Relaxed structures from a DFT study of the gas-phase abstraction NbF5 + CH3 → NbF4 + CH3F

They can include metastable forms and fragments. Learned potentials proposed many of the starting structures.

A free molecule (4 F and 1 Nb atoms, doublet), relaxed in ωB97X-D3(BJ):
5
pbc="F F F"
Nb 0 0 0
F -0.764 -0.257 -1.68
F -1.184 -0.971 1.061
F 0.321 1.834 -0.052
F 1.627 -0.607 0.672

The products' complex (1 C, 5 F, 3 H and 1 Nb atoms, doublet), relaxed in ωB97X-D3(BJ):
10
pbc="F F F"
Nb -0.895 0.014 1.299
F 1.054 -0.203 -0.019
F -1.478 -1.044 -0.159
F 0.13 -1.063 2.424
F -0.766 1.746 0.595
F -2.277 0.382 2.519
C 1.056 0.006 -1.426
H 2.09 -0.143 -1.762
H 0.371 -0.728 -1.867
H 0.716 1.034 -1.603

The reactants' complex (1 C, 5 F, 3 H and 1 Nb atoms, doublet), relaxed in ωB97X-D3(BJ):
10
pbc="F F F"
Nb -1.008 -0.365 0.361
F -2.646 -0.918 0.954
F 0.154 -1.58 1.164
F -0.795 -1.343 -1.21
F -0.496 0.856 1.672
F -1.438 1.096 -0.712
C 1.488 0.539 -0.532
H 2.067 0.003 0.225
H 1.392 0.109 -1.533
H 1.282 1.603 -0.389
